Relaxed structures from a DFT study of the reaction Ge-O-H* + Hf(NMe2)4 → Ge-O-Hf(NMe2)3* + HNMe2 (next cycle's ligand exchange; following O-H* + GeCl4 → O-GeCl3* + HCl and then O-GeCl3* + H2O → O-GeCl2(OH)* + HCl and then O-GeCl2(OH)* + H2O → O-GeCl(OH)2* + HCl and then O-GeCl(OH)2* + H2O → O-Ge(OH)3* + HCl; the grafted Ge is bonded to one O of the surface) on α-cristobalite SiO2(101) with 4.9 single silanols per nm²

They can include metastable forms and reference structures, such as a clean host or a free molecule. Learned potentials proposed many of the starting structures, and made any amorphous part.

A slab (GeH18O67Si32), relaxed in r2SCAN+rVV10 with the first 40 atoms held:
118
Lattice="12.8567 0 0 -2.0524 12.6918 0 0 0 32.5" pbc="T T F"
H 7.08 2.814 6
H 3.353 5.987 6
H -0.375 9.16 6
H 8.755 12.333 6
H 1.73 0.184 6.474
H 10.859 3.357 6.474
H 7.132 6.53 6.474
H 3.405 9.703 6.474
O 5.86 1.102 7.332
O 2.133 4.275 7.332
O 11.262 7.448 7.332
O 7.535 10.621 7.332
Si 6.589 2.542 7.355
Si 2.862 5.715 7.355
Si -0.866 8.888 7.355
Si 8.264 12.061 7.355
Si 2.254 0.294 7.843
O 9.266 0.518 7.774
Si 11.383 3.467 7.843
O 5.539 3.691 7.774
Si 7.656 6.64 7.843
O 1.812 6.864 7.774
Si 3.929 9.813 7.843
O 10.942 10.037 7.774
O 0 2.816 7.898
O 9.129 5.989 7.898
O 5.402 9.162 7.898
O 1.675 12.335 7.898
Si 5.232 0.017 8.345
O 2.383 1.84 8.29
Si 1.505 3.19 8.345
O 11.512 5.013 8.29
Si 10.634 6.363 8.345
O 7.785 8.186 8.29
Si 6.907 9.536 8.345
O 4.058 11.358 8.29
O 7.806 2.577 8.414
O 4.078 5.75 8.414
O 0.351 8.923 8.414
O 9.48 12.096 8.414
Si 5.383 4.896 8.846
Si 10.774 11.236 8.847
Si 9.105 1.718 8.85
O 10.409 2.671 8.865
O 6.681 5.854 8.861
Si 1.65 8.063 8.853
O 2.949 9.024 8.863
O -0.774 12.187 8.868
O 1.538 3.794 9.844
O 10.683 7.022 9.814
O 6.938 10.208 9.811
O 5.21 0.612 9.85
O 8.893 1.146 10.345
O 5.235 4.325 10.346
O 1.483 7.459 10.342
O 10.522 10.648 10.328
O 9.326 5.294 11.219
O 5.488 8.547 11.199
Si 4.636 0.449 11.349
Si 0.924 3.567 11.318
Si 10.05 6.74 11.265
Si 6.296 9.946 11.261
O 0.165 2.141 11.357
O 1.767 11.754 11.49
O -0.106 4.768 11.645
O 8.988 7.902 11.62
O 3.671 1.693 11.709
O 5.284 11.141 11.653
Si 5.779 4.586 11.85
Si 11.083 10.793 11.835
Si 9.466 1.322 11.85
Si 1.994 7.675 11.865
O -0.303 10.141 11.911
O 10.93 0.665 11.969
O 7.235 3.937 12.089
O 3.473 7.067 12.091
O 5.912 6.158 12.19
O 2.107 9.246 12.21
O 9.607 2.879 12.251
Si 5.009 7.489 12.334
O -1.616 12.343 12.266
O 5.87 0.503 12.396
Si 12.45 1.026 12.387
O 2.099 3.641 12.432
Si 8.789 4.267 12.357
O 11.22 6.788 12.38
O 7.472 9.93 12.369
Si 1.18 10.553 12.405
Si 8.771 9.045 12.747
Si 3.467 2.87 12.807
O 4.724 3.876 12.836
Si -0.326 5.921 12.762
O 0.962 6.895 12.838
O 10.069 10.008 12.827
Si 5.103 12.293 12.772
O 8.455 0.553 12.853
O 9.003 4.948 13.821
O 5.212 8.173 13.8
O 12.57 1.613 13.893
O 1.177 10.922 13.964
H 9.904 4.907 14.172
O -0.702 5.25 14.198
H 6.112 8.138 14.153
O 8.393 8.355 14.173
O 4.786 11.63 14.233
O 3.284 2.29 14.312
H 4.918 10.68 14.324
H 8.788 7.5 14.37
H 0.146 1.027 14.535
H -0.193 4.487 14.487
H 4.022 1.776 14.698
H 2.121 1.189 15.014
H 3.302 12.43 15.138
O 1.768 0.347 15.375
Ge 1.055 11.908 15.38
O 4.565 0.207 15.469
O 0.863 10.754 16.669
H 0.593 11.178 17.489

A slab (C8GeH42HfN4O67Si32), relaxed in r2SCAN+rVV10 with the first 40 atoms held:
155
Lattice="12.8567 0 0 -2.0524 12.6918 0 0 0 32.5" pbc="T T F"
H 7.08 2.814 6
H 3.353 5.987 6
H -0.375 9.16 6
H 8.755 12.333 6
H 1.73 0.184 6.474
H 10.859 3.357 6.474
H 7.132 6.53 6.474
H 3.405 9.703 6.474
O 5.86 1.102 7.332
O 2.133 4.275 7.332
O 11.262 7.448 7.332
O 7.535 10.621 7.332
Si 6.589 2.542 7.355
Si 2.862 5.715 7.355
Si -0.866 8.888 7.355
Si 8.264 12.061 7.355
Si 2.254 0.294 7.843
O 9.266 0.518 7.774
Si 11.383 3.467 7.843
O 5.539 3.691 7.774
Si 7.656 6.64 7.843
O 1.812 6.864 7.774
Si 3.929 9.813 7.843
O 10.942 10.037 7.774
O 0 2.816 7.898
O 9.129 5.989 7.898
O 5.402 9.162 7.898
O 1.675 12.335 7.898
Si 5.232 0.017 8.345
O 2.383 1.84 8.29
Si 1.505 3.19 8.345
O 11.512 5.013 8.29
Si 10.634 6.363 8.345
O 7.785 8.186 8.29
Si 6.907 9.536 8.345
O 4.058 11.358 8.29
O 7.806 2.577 8.414
O 4.078 5.75 8.414
O 0.351 8.923 8.414
O 9.48 12.096 8.414
Si 9.104 1.719 8.848
O 10.409 2.671 8.866
Si 5.381 4.895 8.851
O 6.681 5.852 8.862
Si 1.649 8.061 8.854
O 2.95 9.021 8.864
Si 10.776 11.24 8.853
O -0.771 12.186 8.866
O 5.223 0.61 9.848
O 1.564 3.822 9.825
O 10.676 7.012 9.82
O 6.928 10.191 9.821
O 8.882 1.146 10.341
O 1.463 7.457 10.341
O 5.225 4.329 10.355
O 10.533 10.691 10.351
O 0.194 2.103 11.245
O 9.276 5.298 11.217
O 5.478 8.522 11.214
Si 4.63 0.427 11.337
Si 0.919 3.548 11.274
Si 10.033 6.728 11.266
Si 6.282 9.925 11.269
O 1.788 11.714 11.455
O -0.14 4.729 11.584
O 8.99 7.906 11.624
O 3.645 1.659 11.678
O 5.269 11.12 11.664
Si 9.451 1.33 11.844
Si 5.735 4.563 11.875
Si 1.951 7.648 11.875
Si 11.064 10.847 11.872
O 10.921 0.69 11.969
O -0.324 10.195 11.979
O 7.198 3.931 12.123
O 3.438 7.056 12.095
O 5.859 6.132 12.24
O 2.051 9.213 12.245
O 9.573 2.886 12.254
Si 4.971 7.476 12.35
O -1.66 12.387 12.346
O 5.856 0.488 12.397
Si 12.439 1.105 12.374
O 2.073 3.622 12.407
Si 8.753 4.272 12.363
O 11.198 6.742 12.388
O 7.455 9.914 12.383
Si 1.184 10.561 12.423
Si -0.353 5.847 12.738
O 8.446 0.547 12.846
Si 3.418 2.817 12.793
O 4.684 3.82 12.844
O 0.926 6.834 12.829
Si 8.767 9.044 12.753
O 10.046 10.029 12.836
Si 5.095 12.285 12.772
O -0.289 1.879 13.778
O 8.992 4.955 13.825
O 5.158 8.179 13.811
O 1.262 10.992 13.96
H 9.908 4.927 14.142
O -0.707 5.087 14.137
H -0.395 4.172 14.205
H 6.053 8.145 14.175
O 8.42 8.346 14.185
O 4.808 11.638 14.247
O 3.18 2.185 14.267
H 8.759 7.456 14.33
H 4.855 10.678 14.319
H 8.833 12.16 14.367
H 12.26 1.413 14.664
H 3.915 1.679 14.677
H 1.919 0.983 14.966
H 9.97 1.677 15.045
H 3.336 12.521 15.129
H 10.252 11.527 15.198
C 9.322 12.081 15.349
O 1.762 0.181 15.511
O 4.586 0.254 15.489
Ge 1.164 11.828 15.475
N 11.642 0.711 15.916
H 1.431 4.123 15.923
C 10.401 1.473 16.035
H 8.655 11.483 15.988
H 10.585 2.426 16.533
H 9.644 0.929 16.614
H -0.152 3.68 16.593
H 3.449 2.968 16.809
C 0.913 3.77 16.827
O 1.018 10.771 16.807
Hf 0.35 0.819 17.329
N 1.444 2.505 17.283
H 10.636 10.368 17.28
H 0.252 11.183 17.408
C 2.844 2.583 17.641
H 1.01 4.556 17.591
H 3.24 1.593 17.895
N -0.923 11.74 18.227
C 11.103 10.536 18.254
H 3.009 3.24 18.507
H -1.149 9.648 18.477
H 8.74 12.403 18.532
N 12.03 1.381 18.894
H 10.31 10.598 19.011
C 10.905 0.537 19.244
H 9.958 1.098 19.242
H 0.142 3.116 19.544
C -0.346 11.987 19.548
H 2.264 0.236 19.556
C 12.144 2.495 19.809
H 11.24 3.124 19.795
H 0.356 11.191 19.827
H 11.016 0.094 20.246
H -1.119 12.054 20.325
H 12.277 2.155 20.848

A slab (C8GeH42HfN4O67Si32), relaxed in r2SCAN+rVV10 with the first 40 atoms held:
155
Lattice="12.8567 0 0 -2.0524 12.6918 0 0 0 32.5" pbc="T T F"
H 7.08 2.814 6
H 3.353 5.987 6
H -0.375 9.16 6
H 8.755 12.333 6
H 1.73 0.184 6.474
H 10.859 3.357 6.474
H 7.132 6.53 6.474
H 3.405 9.703 6.474
O 5.86 1.102 7.332
O 2.133 4.275 7.332
O 11.262 7.448 7.332
O 7.535 10.621 7.332
Si 6.589 2.542 7.355
Si 2.862 5.715 7.355
Si -0.866 8.888 7.355
Si 8.264 12.061 7.355
Si 2.254 0.294 7.843
O 9.266 0.518 7.774
Si 11.383 3.467 7.843
O 5.539 3.691 7.774
Si 7.656 6.64 7.843
O 1.812 6.864 7.774
Si 3.929 9.813 7.843
O 10.942 10.037 7.774
O 0 2.816 7.898
O 9.129 5.989 7.898
O 5.402 9.162 7.898
O 1.675 12.335 7.898
Si 5.232 0.017 8.345
O 2.383 1.84 8.29
Si 1.505 3.19 8.345
O 11.512 5.013 8.29
Si 10.634 6.363 8.345
O 7.785 8.186 8.29
Si 6.907 9.536 8.345
O 4.058 11.358 8.29
O 7.806 2.577 8.414
O 4.078 5.75 8.414
O 0.351 8.923 8.414
O 9.48 12.096 8.414
Si 10.776 11.236 8.845
Si 9.109 1.72 8.853
O 10.408 2.678 8.864
Si 5.378 4.892 8.856
O 6.681 5.848 8.863
Si 1.65 8.064 8.851
O 2.953 9.019 8.864
O -0.777 12.191 8.867
O 5.239 0.666 9.826
O 1.52 3.836 9.819
O 10.679 7.007 9.821
O 6.912 10.179 9.828
O 1.454 7.473 10.341
O 10.538 10.634 10.324
O 8.959 1.147 10.36
O 5.2 4.326 10.359
O 9.231 5.325 11.217
O 1.764 11.671 11.209
Si 4.592 0.401 11.284
O 0.11 2.158 11.267
Si 0.879 3.587 11.272
Si 10.008 6.745 11.255
O 5.506 8.495 11.256
Si 6.276 9.919 11.286
O -0.157 4.779 11.616
O 8.979 7.943 11.585
O 3.579 1.598 11.676
O 5.256 11.106 11.682
Si 11.077 10.821 11.835
Si 9.432 1.362 11.895
Si 5.684 4.522 11.895
Si 1.95 7.686 11.868
O -0.315 10.175 11.989
O 7.164 3.92 12.128
O 3.42 7.064 12.092
O 10.902 0.753 12.185
O 2.07 9.248 12.237
O -1.645 12.384 12.207
O 9.547 2.927 12.275
O 5.801 6.085 12.29
Si 1.211 10.615 12.316
O 5.779 0.413 12.385
Si 12.47 1.085 12.377
O 2.053 3.629 12.374
Si 8.708 4.302 12.367
O 11.157 6.77 12.395
Si 4.954 7.457 12.38
O 7.462 9.938 12.389
Si -0.372 5.917 12.749
Si 8.77 9.059 12.737
O 8.371 0.59 12.837
Si 3.354 2.757 12.797
O 4.651 3.727 12.847
O 0.905 6.901 12.827
O 10.048 10.054 12.829
Si 5.052 12.274 12.788
O 1.396 11.319 13.728
O 8.938 5.012 13.821
O 5.105 8.148 13.845
O -0.099 1.675 13.872
H 0.834 1.676 14.15
O 2.94 2.159 14.235
H 9.844 4.967 14.158
O -0.727 5.227 14.184
H 5.993 8.171 14.223
O 8.461 8.337 14.164
H 8.732 7.415 14.258
O 4.865 11.668 14.287
H 4.615 10.741 14.364
H -0.193 4.478 14.461
H -1.055 9.369 14.696
H 3.526 1.563 14.76
H 7.947 12.326 14.793
H 8.694 10.744 15.132
H 0.094 8.116 15.191
H 10.252 12.638 15.18
H 11.211 7.832 15.34
H 5.143 0.127 15.433
C -0.862 8.598 15.447
Ge 1.148 11.606 15.443
C 8.462 11.724 15.548
O 4.235 0.339 15.695
O -0.497 11.971 15.759
N 9.704 12.378 16
H 10.862 1.615 16.087
O 1.788 10.261 16.351
H 7.805 11.578 16.403
C 11.466 0.946 16.708
H 0.988 9.782 16.676
N -0.841 9.166 16.785
H 9.392 8.476 16.927
H 12.403 1.448 16.955
Hf -1.687 11.014 17.197
H 7.813 9.201 17.258
H 10.924 0.723 17.627
H 0.309 7.611 17.648
C 8.809 8.999 17.689
H 2.024 0.797 17.821
H 11.413 7.38 17.76
C -0.646 8.138 17.791
N 9.48 10.212 18.107
H 8.654 8.31 18.533
H 7.69 11.195 18.716
C 1.985 0.37 18.824
H -0.639 8.576 18.791
N -0.886 11.861 18.849
H 3.017 0.16 19.137
C 8.684 10.903 19.098
H 9.192 11.807 19.446
H 1.585 1.135 19.506
H 8.499 10.268 19.979
H -1.567 10.405 20.2
C -0.934 11.293 20.182
H 0.069 11.01 20.532
H -1.34 12.014 20.907

A slab (C8GeH42HfN4O67Si32), relaxed in r2SCAN+rVV10 with the first 40 atoms held:
155
Lattice="12.8567 0 0 -2.0524 12.6918 0 0 0 32.5" pbc="T T F"
H 7.08 2.814 6
H 3.353 5.987 6
H -0.375 9.16 6
H 8.755 12.333 6
H 1.73 0.184 6.474
H 10.859 3.357 6.474
H 7.132 6.53 6.474
H 3.405 9.703 6.474
O 5.86 1.102 7.332
O 2.133 4.275 7.332
O 11.262 7.448 7.332
O 7.535 10.621 7.332
Si 6.589 2.542 7.355
Si 2.862 5.715 7.355
Si -0.866 8.888 7.355
Si 8.264 12.061 7.355
Si 2.254 0.294 7.843
O 9.266 0.518 7.774
Si 11.383 3.467 7.843
O 5.539 3.691 7.774
Si 7.656 6.64 7.843
O 1.812 6.864 7.774
Si 3.929 9.813 7.843
O 10.942 10.037 7.774
O 0 2.816 7.898
O 9.129 5.989 7.898
O 5.402 9.162 7.898
O 1.675 12.335 7.898
Si 5.232 0.017 8.345
O 2.383 1.84 8.29
Si 1.505 3.19 8.345
O 11.512 5.013 8.29
Si 10.634 6.363 8.345
O 7.785 8.186 8.29
Si 6.907 9.536 8.345
O 4.058 11.358 8.29
O 7.806 2.577 8.414
O 4.078 5.75 8.414
O 0.351 8.923 8.414
O 9.48 12.096 8.414
Si 5.38 4.896 8.847
Si 9.105 1.718 8.852
O 10.406 2.673 8.865
O 6.68 5.852 8.863
Si 1.648 8.062 8.857
O 2.951 9.02 8.866
Si 10.774 11.244 8.857
O -0.764 12.178 8.865
O 1.591 3.812 9.822
O 10.688 7 9.825
O 6.921 10.184 9.824
O 5.224 0.608 9.851
O 8.885 1.148 10.348
O 5.217 4.327 10.35
O 1.455 7.48 10.354
O 10.505 10.741 10.368
O 0.207 2.041 11.184
Si 0.902 3.494 11.243
O 9.236 5.291 11.189
O 5.444 8.524 11.214
Si 4.625 0.408 11.334
Si 10.03 6.701 11.259
Si 6.266 9.918 11.267
O 1.806 11.678 11.435
O -0.162 4.688 11.501
O 9 7.895 11.605
O 3.626 1.624 11.689
O 5.264 11.12 11.667
Si 9.456 1.332 11.855
Si 5.71 4.566 11.872
Si 1.905 7.634 11.903
Si 11.023 10.898 11.896
O 10.92 0.709 11.998
O -0.366 10.227 11.963
O 7.169 3.937 12.141
O 3.404 7.075 12.133
O 5.822 6.134 12.241
O 9.545 2.894 12.26
O 1.966 9.191 12.334
O 5.84 0.477 12.407
Si 12.432 1.172 12.441
O 2.047 3.599 12.391
Si 8.727 4.275 12.351
O 11.175 6.659 12.401
Si 4.943 7.484 12.356
O 7.437 9.885 12.383
Si 1.137 10.572 12.413
O -1.7 12.409 12.443
Si -0.369 5.749 12.704
Si 8.758 9.021 12.736
Si 3.393 2.808 12.773
O 4.656 3.812 12.831
O 0.891 6.766 12.823
O 10.022 10.022 12.838
Si 5.091 12.286 12.772
O 8.436 0.551 12.852
O -0.313 2.03 13.756
O 8.982 4.983 13.806
O 5.16 8.185 13.818
H -0.529 3.905 13.923
O 1.168 11.096 13.932
O -0.667 4.878 14.051
H 9.905 4.94 14.096
H 6.071 8.166 14.143
H 8.692 7.364 14.232
O 8.413 8.285 14.154
O 4.799 11.628 14.247
O 3.186 2.19 14.27
H 4.859 10.666 14.302
H 9.115 11.5 14.464
H 3.951 1.728 14.666
H 1.935 1.079 14.99
H 3.345 12.48 15.146
H -0.159 2.161 15.294
H 10.899 0.243 15.434
O 4.616 0.225 15.54
H 10.451 9.573 15.535
C 8.926 11.84 15.486
Ge 1.142 11.882 15.457
O 1.824 0.343 15.634
H 7.948 11.456 15.808
H 11.261 3.864 16.093
H 0.738 4.213 16.206
H 10.56 2.245 16.279
N -0.186 2.31 16.354
H 1.858 2.864 16.42
N 9.987 11.44 16.396
C 10.17 10.008 16.501
C 11.35 2.913 16.623
C 0.887 3.259 16.718
O 0.93 10.727 16.718
H 9.248 9.511 16.831
Hf 0.14 0.264 17.24
H 10.965 9.779 17.214
H 0.429 11.222 17.437
H 11.224 3.08 17.692
H 0.881 3.435 17.797
H 3.118 1.153 17.862
H 7.989 12.253 18.153
N -0.332 12.386 18.477
C 2.896 0.52 18.724
N 11.71 0.667 18.77
C 10.333 0.259 18.938
H 9.645 1.119 18.905
H 1.734 12.598 18.915
H -1.544 10.974 19.467
H 2.756 1.174 19.598
C -0.637 11.557 19.638
H 0.318 1.842 19.727
C 12.121 1.558 19.834
H 0.181 10.855 19.847
H 11.528 2.487 19.858
H 8.125 12.456 19.908
H -0.796 12.163 20.54
H 12.009 1.087 20.822

A slab (C8GeH42HfN4O67Si32), relaxed in r2SCAN+rVV10 with the first 40 atoms held:
155
Lattice="12.8567 0 0 -2.0524 12.6918 0 0 0 32.5" pbc="T T F"
H 7.08 2.814 6
H 3.353 5.987 6
H -0.375 9.16 6
H 8.755 12.333 6
H 1.73 0.184 6.474
H 10.859 3.357 6.474
H 7.132 6.53 6.474
H 3.405 9.703 6.474
O 5.86 1.102 7.332
O 2.133 4.275 7.332
O 11.262 7.448 7.332
O 7.535 10.621 7.332
Si 6.589 2.542 7.355
Si 2.862 5.715 7.355
Si -0.866 8.888 7.355
Si 8.264 12.061 7.355
Si 2.254 0.294 7.843
O 9.266 0.518 7.774
Si 11.383 3.467 7.843
O 5.539 3.691 7.774
Si 7.656 6.64 7.843
O 1.812 6.864 7.774
Si 3.929 9.813 7.843
O 10.942 10.037 7.774
O 0 2.816 7.898
O 9.129 5.989 7.898
O 5.402 9.162 7.898
O 1.675 12.335 7.898
Si 5.232 0.017 8.345
O 2.383 1.84 8.29
Si 1.505 3.19 8.345
O 11.512 5.013 8.29
Si 10.634 6.363 8.345
O 7.785 8.186 8.29
Si 6.907 9.536 8.345
O 4.058 11.358 8.29
O 7.806 2.577 8.414
O 4.078 5.75 8.414
O 0.351 8.923 8.414
O 9.48 12.096 8.414
Si 9.109 1.72 8.853
O 10.406 2.679 8.864
Si 5.376 4.891 8.859
O 6.68 5.846 8.864
Si 1.65 8.065 8.856
O 2.955 9.018 8.864
Si 10.776 11.238 8.851
O -0.775 12.188 8.865
O 5.239 0.649 9.834
O 1.516 3.857 9.804
O 10.657 6.998 9.827
O 6.952 10.167 9.825
O 10.529 10.673 10.343
O 8.95 1.149 10.359
O 5.187 4.334 10.367
O 1.458 7.501 10.359
O 0.104 2.152 11.22
Si 0.863 3.588 11.247
O 9.171 5.343 11.234
O 5.473 8.496 11.222
O 1.742 11.677 11.233
Si 4.566 0.41 11.288
Si 9.976 6.751 11.26
Si 6.264 9.91 11.25
O 3.572 1.625 11.645
O -0.194 4.771 11.58
O 8.96 7.962 11.591
O 5.246 11.123 11.56
Si 9.412 1.369 11.897
Si 5.626 4.526 11.915
Si 1.905 7.71 11.903
Si 11.043 10.858 11.867
O -0.349 10.215 12.017
O 10.888 0.797 12.197
O 7.109 3.934 12.178
O 3.385 7.117 12.162
O 9.484 2.935 12.283
O 2.031 3.648 12.345
O 5.747 6.095 12.308
O 2.011 9.267 12.306
O -1.679 12.416 12.271
O 5.761 0.401 12.398
Si 12.456 1.136 12.386
Si 8.657 4.314 12.38
O 11.121 6.75 12.404
Si 4.932 7.485 12.376
O 7.402 9.931 12.402
Si 1.171 10.651 12.36
Si -0.404 5.887 12.734
Si 8.736 9.078 12.744
Si 5.04 12.244 12.705
O 8.35 0.564 12.822
Si 3.297 2.732 12.82
O 0.86 6.887 12.829
O 9.996 10.082 12.836
O 4.598 3.734 12.872
O -0.104 1.837 13.83
O 8.902 5.008 13.844
O 5.178 8.221 13.822
O 1.376 11.414 13.753
H 0.84 1.891 14.07
H 9.824 4.989 14.141
H 6.096 8.194 14.13
H 5.002 10.507 14.107
O 4.843 11.462 14.139
O 2.942 2.105 14.225
H -0.399 4.243 14.245
O -0.738 5.142 14.151
H 8.709 7.42 14.24
O 8.401 8.331 14.158
H 6.502 2.649 14.807
H 2.749 0.942 14.99
H 6.32 0.923 15.177
O 0.077 9.759 15.215
H 3.453 11.529 15.242
H 4.242 2.184 15.316
Ge 1.056 11.211 15.5
C 6.261 1.927 15.592
O 2.66 0.263 15.796
H 5.165 4.268 15.987
H -0.272 9.377 16.026
O 2.82 11.47 15.989
N 4.904 2.171 16.126
H 6.992 2.008 16.398
C 4.828 3.523 16.714
H 3.8 3.745 16.993
H 1.831 2.256 17.219
Hf 4.139 0.439 17.43
N 0.895 11.184 17.537
H -0.984 12.138 17.49
H 5.46 3.581 17.601
H 4.551 11.036 17.561
H 2.539 9.899 17.837
H -1.062 10.402 17.847
H 5.798 12.232 17.94
H 0.961 9.112 18.016
C -0.485 11.323 18.011
C 1.523 10.038 18.2
C 1.871 2.226 18.311
C 4.854 11.788 18.287
N 5.878 0.106 18.441
H 0.923 1.794 18.664
H 1.916 3.262 18.677
N 3.014 1.457 18.777
H 7.267 1.578 19.056
H -0.501 11.531 19.087
H 5.064 11.289 19.244
H 1.553 10.193 19.284
C 6.321 1.124 19.384
H 5.584 1.924 19.483
C 3.038 1.385 20.222
H 6.494 0.702 20.385
H 3.85 0.743 20.568
H 2.095 0.975 20.615
H 3.169 2.378 20.676

A slab (GeH18O67Si32), relaxed in r2SCAN+rVV10 with the first 40 atoms held:
118
Lattice="12.8567 0 0 -2.0524 12.6918 0 0 0 32.5" pbc="T T F"
H 7.08 2.814 6
H 3.353 5.987 6
H -0.375 9.16 6
H 8.755 12.333 6
H 1.73 0.184 6.474
H 10.859 3.357 6.474
H 7.132 6.53 6.474
H 3.405 9.703 6.474
O 5.86 1.102 7.332
O 2.133 4.275 7.332
O 11.262 7.448 7.332
O 7.535 10.621 7.332
Si 6.589 2.542 7.355
Si 2.862 5.715 7.355
Si -0.866 8.888 7.355
Si 8.264 12.061 7.355
Si 2.254 0.294 7.843
O 9.266 0.518 7.774
Si 11.383 3.467 7.843
O 5.539 3.691 7.774
Si 7.656 6.64 7.843
O 1.812 6.864 7.774
Si 3.929 9.813 7.843
O 10.942 10.037 7.774
O 0 2.816 7.898
O 9.129 5.989 7.898
O 5.402 9.162 7.898
O 1.675 12.335 7.898
Si 5.232 0.017 8.345
O 2.383 1.84 8.29
Si 1.505 3.19 8.345
O 11.512 5.013 8.29
Si 10.634 6.363 8.345
O 7.785 8.186 8.29
Si 6.907 9.536 8.345
O 4.058 11.358 8.29
O 7.806 2.577 8.414
O 4.078 5.75 8.414
O 0.351 8.923 8.414
O 9.48 12.096 8.414
Si 9.105 1.719 8.85
Si 5.382 4.896 8.842
Si 10.776 11.237 8.849
O 10.41 2.672 8.864
O 6.681 5.852 8.863
Si 1.648 8.064 8.854
O 2.951 9.019 8.864
O -0.774 12.189 8.866
O 5.235 0.631 9.843
O 1.547 3.788 9.847
O 10.688 7.019 9.814
O 6.92 10.175 9.828
O 8.891 1.154 10.344
O 5.218 4.307 10.334
O 1.448 7.484 10.35
O 10.545 10.655 10.335
O 9.311 5.272 11.181
O 5.451 8.533 11.246
Si 4.629 0.38 11.317
O 0.142 2.095 11.293
Si 0.913 3.514 11.304
Si 10.035 6.718 11.25
Si 6.273 9.927 11.285
O 1.775 11.663 11.309
O -0.109 4.717 11.648
O 8.964 7.867 11.605
O 3.623 1.592 11.701
O 5.287 11.143 11.664
Si 5.756 4.56 11.837
Si 9.441 1.327 11.857
Si 1.954 7.659 11.879
Si 11.055 10.791 11.863
O 10.901 0.663 11.992
O -0.324 10.148 11.998
O 7.217 3.924 12.076
O 3.424 7.026 12.071
O 5.86 6.125 12.195
O 9.597 2.886 12.263
Si 8.769 4.266 12.335
O 2.063 9.22 12.288
O -1.653 12.337 12.31
O 5.804 0.401 12.421
Si 12.423 1.033 12.383
O 2.077 3.54 12.436
O 11.199 6.742 12.375
Si 4.954 7.457 12.354
O 7.447 9.876 12.393
Si 1.19 10.577 12.359
O 8.41 0.586 12.847
Si 3.462 2.789 12.774
O 4.713 3.802 12.81
Si -0.351 5.869 12.758
O 0.92 6.866 12.844
Si 8.752 8.995 12.751
O 10.035 9.975 12.809
Si 5.096 12.273 12.815
O 8.967 4.99 13.786
O 5.067 8.068 13.849
O 1.321 11.219 13.839
O 12.566 1.697 13.853
H 9.863 4.95 14.15
O -0.718 5.181 14.19
H 8.648 7.324 14.226
H 5.943 8.288 14.186
O 8.459 8.269 14.175
O 3.365 2.205 14.308
O 4.978 11.654 14.301
H -0.345 4.311 14.369
H 0.24 1.176 14.488
H 4.214 11.113 14.518
H 4.162 2.336 14.829
H 2.307 1.065 14.997
H -0.913 9.524 15.149
Ge 0.311 11.48 15.243
O 1.657 0.388 15.288
O -1.099 10.457 15.297
O 1.478 11.231 16.525
H 1.105 11.404 17.395
